Relaxed surfaces of ZnCd4O5 (I-4)

Miller indices refer to the conventional cell with roughly a = 7.8 Å, c = 5.0 Å. A slab's termination, or an adsorbate's site, needn't be the most stable one. Unless it was free, the lattice is the bulk crystal's, which may come from another functional.

A (210) slab (24 Cd, 30 O and 6 Zn atoms), relaxed in r2SCAN:
60
Lattice="4.9798 0 0 0 17.5064 0 0 0 23.4018" pbc="T T F"
O 3.678 0.03 7.177
O 3.73 13.966 7.204
O 3.855 3.543 7.423
O 3.522 7.106 7.364
Cd 2.671 1.822 7.499
O 3.561 10.312 7.456
Cd 2.698 12.195 7.498
Cd 2.674 15.74 7.462
Cd 2.651 5.232 7.571
Zn 2.694 8.709 7.761
Cd 4.958 0.017 8.946
O 1.113 1.886 9.017
Zn 4.961 3.496 9.026
Cd 4.965 6.969 8.998
Cd 4.955 14.046 9.022
O 1.113 5.102 9.111
O 1.305 8.704 9.096
Cd 4.972 10.449 9.11
O 1.206 12.252 9.09
O 1.296 15.788 9.15
O 3.817 3.474 10.663
O 3.588 17.367 10.707
Cd 2.459 1.746 10.778
O 3.71 7 10.835
O 3.578 14.135 10.765
Zn 2.45 15.754 10.777
Cd 2.461 5.203 10.867
Cd 2.448 12.253 10.917
Cd 2.464 8.796 10.99
O 3.814 10.531 11.012
O 1.324 15.728 12.39
Cd 4.954 17.464 12.412
Cd 4.951 3.55 12.534
Cd 4.938 14.006 12.485
O 1.22 1.753 12.567
Cd 4.949 7.007 12.623
Zn 4.94 10.506 12.625
O 1.088 12.125 12.637
O 1.327 5.28 12.739
O 1.098 8.892 12.695
O 3.795 0.049 14.306
O 3.602 3.652 14.291
O 3.786 10.472 14.252
O 3.696 14.008 14.312
Cd 2.482 15.81 14.292
Cd 2.475 1.784 14.404
Zn 2.471 5.257 14.375
O 3.603 6.867 14.385
Cd 2.465 12.214 14.38
Cd 2.468 8.736 14.456
Zn 0.204 0.044 15.64
Cd 0.161 3.521 15.831
Cd 0.181 6.931 15.903
Cd 0.184 10.519 15.939
Cd 0.208 14.065 15.903
O 1.071 15.947 15.946
O 1.032 1.647 16.038
O 1.365 5.211 15.979
O 1.188 8.723 16.225
O 1.24 12.293 16.197

A (132) slab (24 Cd, 30 O and 6 Zn atoms), relaxed in r2SCAN with the first 20 atoms held:
60
Lattice="6.0702 0 0 -1.9848 14.3211 0 0 0 23.4521" pbc="T T F"
O 4.122 3.477 10.701
O 2.014 0.7 10.835
Cd 2.007 2.889 10.81
Cd 0.055 8.574 10.811
O 2.067 9.467 10.835
Zn 2.043 11.441 10.835
O 3.898 12.113 10.81
Cd 4.063 5.672 10.862
Cd 4.03 14.306 10.859
O 0.069 6.384 10.995
O 1.116 12.078 12.457
Cd 5.103 2.854 12.567
O 1.045 3.747 12.59
Zn 1.021 5.72 12.591
O 2.877 6.392 12.566
Cd 3.009 8.586 12.614
O -0.992 9.301 12.591
Cd -0.999 11.489 12.566
Cd 1.057 14.273 12.617
O 5.117 0.664 12.751
O 2.056 0.641 7.214
O 1.808 9.251 7.312
O 3.99 12.203 7.295
O 0.004 6.605 7.356
Cd 2.188 2.694 7.542
O 4.11 3.496 7.466
Cd 4.296 5.558 7.493
Cd 2.151 11.282 7.513
Cd -1.877 14.266 7.48
Zn 0.191 8.422 7.653
O 0.832 3.517 9.03
Cd 3.021 8.589 9.011
O -0.967 9.241 8.958
Cd -1.007 11.436 9.036
Cd 1.073 14.274 9.03
O 5.048 0.88 9.082
Zn 5.048 2.842 9.053
Cd 0.998 5.699 9.089
O 3.047 6.413 9.067
O 1.066 12.104 9.24
O 0.092 6.377 14.212
O 1.838 0.681 14.342
Cd 4.076 5.752 14.34
O 4.084 12.35 14.341
Cd 2.01 2.865 14.388
O 4.066 3.572 14.378
Cd 0.02 8.556 14.42
Cd 2.074 11.476 14.381
Zn 4.073 14.311 14.378
O 2.073 9.292 14.489
Zn 3.251 8.469 15.768
Cd 5.303 2.69 15.939
Cd 1.263 5.646 15.913
Cd -0.89 11.347 15.948
Cd 1.176 14.216 15.884
O 5.112 0.622 15.966
O 3.073 6.651 16.067
O -1.196 9.297 16.076
O 1.068 3.608 16.233
O 1.006 12.161 16.156

A (211) slab (16 Cd, 20 O and 4 Zn atoms), relaxed in r2SCAN with the first 15 atoms held:
40
Lattice="6.0702 0 0 3.0062 8.7782 0 0 0 25.6619" pbc="T T F"
Cd 4.083 0.037 12.029
Cd 0.985 1.795 11.988
Zn 4.028 3.525 12.027
Cd 3.973 7.012 12.025
Cd 7.069 5.255 12.068
O 2.014 0.017 12.744
O 4.98 1.932 12.699
O 2.172 3.503 12.7
O 4.954 5.149 12.658
O 8.031 7.039 12.918
Cd 2.02 0.002 14.933
Cd 4.994 1.758 14.89
Cd 2.04 3.561 14.893
Cd 5.013 5.32 14.852
Zn 8.055 7.049 14.892
O 5.159 1.577 8.016
Zn 6.033 0.205 9.124
Cd 3.305 1.627 9.091
Cd 6.05 3.213 9.07
Cd 2.967 5.281 9.525
Cd 5.924 6.976 9.452
O 3.836 7.233 9.592
O 6.919 5.088 9.704
O 1.309 1.52 9.808
O 7.283 8.488 9.904
O 4.04 3.566 10.051
O 2.926 5.459 15.491
O 8.992 8.659 15.459
O 6.036 3.56 15.603
O 6.205 7.011 15.563
O 2.987 1.791 15.674
Cd 3.33 5.308 17.636
Zn 3.018 1.843 17.723
Cd 5.981 7.524 17.739
Cd 5.845 3.072 17.816
Cd 3.064 8.741 17.782
O 4.122 0.361 18.241
O 1.221 1.718 18.228
O 3.883 3.453 18.284
O 4.111 7.015 18.464

A (310) slab (40 Cd, 50 O and 10 Zn atoms), relaxed in r2SCAN with the first 40 atoms held:
100
Lattice="9.9597 0 0 2.4899 12.3789 0 0 0 26.7589" pbc="T T F"
Cd 4.981 3.457 11.054
Cd 9.96 3.457 11.054
O 1.132 1.604 11.395
O 6.112 1.604 11.395
Zn 0 0 11.598
Zn 4.98 0 11.598
O 3.622 10.775 11.801
O 8.602 10.775 11.801
Cd 2.491 8.922 12.142
Cd 7.471 8.922 12.142
O 3.848 7.224 12.47
O 8.828 7.224 12.47
Cd 2.489 5.495 12.579
Cd 7.469 5.495 12.579
O 3.735 3.714 12.836
O 8.715 3.714 12.836
Cd 2.489 1.932 13.092
Cd 7.469 1.932 13.092
O 3.848 0.203 13.202
O 8.828 0.203 13.202
Cd 4.981 10.884 13.53
Cd 9.96 10.884 13.53
O 6.112 9.031 13.87
O 11.092 9.031 13.87
Zn 4.98 7.427 14.074
Zn 9.96 7.427 14.074
O 6.112 5.824 14.277
O 11.092 5.824 14.277
Cd 4.981 3.97 14.617
Cd 9.96 3.97 14.617
O 1.358 2.273 14.946
O 6.338 2.273 14.946
Cd 4.979 0.544 15.055
Cd 9.959 0.544 15.055
O 3.735 11.141 15.311
O 8.715 11.141 15.311
Cd 2.489 9.359 15.568
Cd 7.469 9.359 15.568
O 3.848 7.631 15.677
O 8.828 7.631 15.677
Cd 8.975 5.485 7.232
O 6.894 5.063 7.426
O 1.038 4.996 7.482
Cd 5.343 3.675 7.821
O 1.368 1.211 7.904
O 6.075 1.667 7.927
Cd 10.418 3.021 7.882
O 3.777 10.155 8.29
O 8.669 10.309 8.291
Cd 7.744 12.184 8.29
Cd 2.705 11.927 8.421
Cd 2.772 8.396 8.725
Cd 7.661 8.57 8.825
O 3.607 6.508 8.871
Zn 2.369 5.074 8.989
O 8.577 6.685 9.074
O 3.642 3.515 9.202
O 8.677 3.47 9.291
Zn 7.436 5.071 9.324
Cd 7.472 1.657 9.593
Cd 2.627 1.612 9.672
O 6.337 12.219 9.991
O 11.241 12.286 10
Cd 5.007 10.491 10.078
Cd 9.962 10.492 10.069
O 11.225 8.727 10.301
O 6.165 8.663 10.378
Cd 4.899 6.884 10.545
Cd 10.061 6.906 10.647
O 1.373 5.135 10.722
O 6.264 5.175 10.806
Cd 7.631 5.796 15.712
Cd 2.324 6.113 16.131
O 8.67 4.034 16.403
O 3.585 4.255 16.375
Zn 2.544 2.555 16.546
Zn 7.484 2.469 16.596
O 3.66 0.957 16.735
O 8.611 0.883 16.784
Cd 5.185 11.397 17.018
Cd 10.002 11.35 17.134
O 6.412 9.614 17.519
O 11.619 9.988 17.497
O 6.496 6.329 17.644
Cd 4.973 7.887 17.627
Cd 5.303 4.563 17.69
O 10.724 6.324 17.741
Cd 10.309 4.293 17.892
Cd 8.563 7.063 17.924
O 6.327 2.801 18.126
Cd 0.258 0.86 18.211
O 1.454 2.604 18.166
Cd 5.171 1.076 18.319
Zn 7.916 9.897 18.738
O 8.549 11.639 18.741
Cd 11.158 8.209 18.835
Zn 3.244 10.076 18.75
O 4.008 11.711 18.867
O 3.359 8.258 19.042
O 9.075 8.544 19.32
